Relaxed surfaces of ZrTe (Pnma)

Miller indices refer to the conventional cell with roughly a = 7.4 Å, b = 3.8 Å, c = 7.0 Å. A slab's termination, or an adsorbate's site, needn't be the most stable one. Unless it was free, the lattice is the bulk crystal's, which may come from another functional.

A (101) slab with N added as an adsorbate (NTe16Zr16), relaxed in RPBE with the first 18 atoms held:
33
Lattice="7.6496 0 0 0 10.2936 0 0 0 23.8941" pbc="T T F"
Te 0.956 0.619 6.247
Te 4.781 0.619 6.247
Te 0.956 6.464 6.812
Te 4.781 6.464 6.812
Zr 2.869 8.841 7.21
Zr 6.693 8.841 7.21
Zr 0.956 3.547 7.291
Zr 4.781 3.547 7.291
Zr 2.869 5.512 8.945
Zr 6.693 5.512 8.945
Zr 0.956 0.266 9.15
Zr 4.781 0.266 9.15
Te 2.869 2.618 9.281
Te 6.693 2.618 9.281
Te 2.869 8.469 10.059
Te 6.693 8.469 10.059
Te 0.956 5.539 11.335
Te 4.781 5.539 11.335
Te 0.956 1.135 11.98
Te 4.781 1.066 12.091
Zr 2.873 3.427 12.238
Zr 6.689 3.427 12.238
Zr 4.781 8.466 12.478
Zr 0.956 8.535 12.554
Zr 2.774 0.227 14.205
Zr 6.788 0.227 14.205
Zr 0.956 5.144 14.177
Zr 4.781 5.1 14.159
N 0.956 9.783 14.484
Te 2.934 7.379 14.593
Te 6.628 7.379 14.593
Te 2.86 3.101 15.187
Te 6.702 3.101 15.187

A (101) slab with N added as an adsorbate (NTe16Zr16), relaxed in RPBE with the first 18 atoms held:
33
Lattice="7.6496 0 0 0 10.2936 0 0 0 23.8941" pbc="T T F"
Te 0.956 0.619 6.247
Te 4.781 0.619 6.247
Te 0.956 6.464 6.812
Te 4.781 6.464 6.812
Zr 2.869 8.841 7.21
Zr 6.693 8.841 7.21
Zr 0.956 3.547 7.291
Zr 4.781 3.547 7.291
Zr 2.869 5.512 8.945
Zr 6.693 5.512 8.945
Zr 0.956 0.266 9.15
Zr 4.781 0.266 9.15
Te 2.869 2.618 9.281
Te 6.693 2.618 9.281
Te 2.869 8.469 10.059
Te 6.693 8.469 10.059
Te 0.956 5.539 11.335
Te 4.781 5.539 11.335
Te 4.781 1.137 12.092
Te 0.956 1.111 12.264
Zr 2.855 3.453 12.275
Zr 6.707 3.453 12.275
Zr 0.956 8.508 12.39
Zr 4.781 8.477 12.357
Zr 4.781 5.244 14.184
Zr 0.956 5.274 14.173
Zr 3.168 0.31 14.373
Zr 6.394 0.31 14.373
Te 2.858 7.597 14.514
Te 6.704 7.597 14.514
Te 2.851 3.284 15.197
Te 6.711 3.284 15.197
N 4.781 0.293 15.442
